Relaxed structures: Fm-3m PbSe(110) on I-42d CuAlTe2(110)

2 cells of PbSe(110) on 1 of CuAlTe2(110), with [1-12] along [1-11]; the film is strained by −2.1% and −2.7% in the plane and +2.1% along its normal. The learned potential PET-MAD placed the film on the substrate, for up to three pairs of terminations. DFT then relaxed up to 6 Å on each side of the interface, with the rest of the substrate held and the rest of the film rigid, and the same atoms of each slab alone.

The interface (9 Al, 9 Cu, 22 Pb, 22 Se and 18 Te atoms), relaxed in r2SCAN+rVV10:
80
Lattice="7.3394 0 0 -2.4061 6.9338 0 0 0 56" pbc="T T F"
Te -0.092 2.566 7.112
Te 2.344 6.087 7.454
Cu 6.935 0.307 8.153
Al 1.873 3.648 8.245
Cu -0.842 3.397 9.405
Al 3.651 0.074 9.617
Te 3.84 2.682 9.643
Te -1.187 5.999 9.626
Te 0.058 2.599 11.705
Cu 2.492 3.472 11.687
Al 4.923 6.899 11.748
Te 2.444 6.05 11.776
Te 3.663 2.569 13.826
Cu 3.67 0 13.864
Al -1.203 3.467 13.864
Te -1.166 6.098 13.902
Cu 0 0 15.992
Te -0.007 2.569 16.029
Al 2.467 3.467 15.992
Te 2.504 6.098 15.954
Al 3.67 0 18.119
Cu -1.203 3.467 18.119
Te -1.21 6.036 18.081
Te 3.707 2.631 18.157
Te 0.053 2.626 20.189
Cu 2.485 3.454 20.259
Te 2.461 6.022 20.27
Al 4.935 6.925 20.255
Te 3.701 2.535 22.325
Al -1.187 3.467 22.334
Cu 1.254 6.903 22.335
Te -1.177 6.093 22.433
Te 0.072 2.566 24.441
Al 2.588 3.502 24.485
Te 2.396 6.102 24.462
Cu 4.887 6.847 24.532
Se 3.216 2.903 26.703
Se -1.685 6.405 26.835
Pb 5.612 1.153 26.924
Pb 0.668 4.774 26.946
Pb 1.893 1.196 28.948
Pb 4.42 4.698 28.922
Se 1.988 6.406 29.035
Se -0.49 2.924 29.052
Se -1.684 6.395 31.176
Pb 5.605 1.222 31.27
Se 3.188 2.932 31.261
Pb 0.748 4.653 31.264
Pb 1.953 1.197 33.411
Se -0.483 2.931 33.411
Pb 4.42 4.664 33.411
Se 1.983 6.398 33.411
Pb 5.623 1.197 35.63
Se 3.186 2.931 35.63
Pb 0.75 4.664 35.63
Se -1.686 6.398 35.63
Pb 1.953 1.197 37.849
Se -0.483 2.931 37.849
Pb 4.42 4.664 37.849
Se 1.983 6.398 37.849
Pb 5.623 1.197 40.068
Se 3.186 2.931 40.068
Pb 0.75 4.664 40.068
Se -1.686 6.398 40.068
Pb 1.953 1.197 42.287
Se -0.483 2.931 42.287
Pb 4.42 4.664 42.287
Se 1.983 6.398 42.287
Pb 5.625 1.198 44.401
Se 3.191 2.927 44.403
Pb 0.753 4.665 44.401
Se -1.682 6.394 44.403
Se -0.478 2.928 46.844
Se 1.988 6.395 46.844
Pb 1.956 1.196 46.867
Pb 4.423 4.663 46.867
Pb 5.614 1.208 48.804
Se 3.196 2.924 48.84
Pb 0.741 4.675 48.804
Se -1.676 6.391 48.84

The strained slab of Fm-3m PbSe(110) alone (22 Pb and 22 Se atoms), relaxed in r2SCAN+rVV10:
44
Lattice="7.3394 0 0 -2.4061 6.9338 0 0 0 35.84" pbc="T T F"
Se 3.189 2.925 7.017
Se -1.683 6.392 7.017
Pb 5.656 1.169 7.059
Pb 0.785 4.637 7.059
Pb 1.94 1.203 8.969
Se -0.504 2.942 8.997
Pb 4.406 4.671 8.969
Se 1.963 6.409 8.997
Pb 5.601 1.209 11.393
Se 3.169 2.94 11.394
Pb 0.729 4.677 11.393
Se -1.704 6.407 11.394
Pb 1.941 1.202 13.477
Se -0.495 2.936 13.477
Pb 4.408 4.669 13.477
Se 1.972 6.403 13.477
Pb 5.611 1.202 15.697
Se 3.175 2.936 15.697
Pb 0.738 4.669 15.697
Se -1.698 6.403 15.697
Pb 1.941 1.202 17.915
Se -0.495 2.936 17.915
Pb 4.408 4.669 17.915
Se 1.972 6.403 17.915
Pb 5.611 1.202 20.134
Se 3.175 2.936 20.134
Pb 0.738 4.669 20.134
Se -1.698 6.403 20.134
Pb 1.941 1.202 22.353
Se -0.495 2.936 22.353
Pb 4.408 4.669 22.353
Se 1.972 6.403 22.353
Pb 5.614 1.203 24.467
Se 3.179 2.932 24.469
Pb 0.741 4.67 24.467
Se -1.693 6.398 24.469
Pb 1.945 1.201 26.933
Se -0.49 2.933 26.91
Pb 4.412 4.668 26.933
Se 1.977 6.4 26.91
Pb 5.602 1.213 28.87
Se 3.185 2.929 28.906
Pb 0.73 4.68 28.87
Se -1.688 6.396 28.906
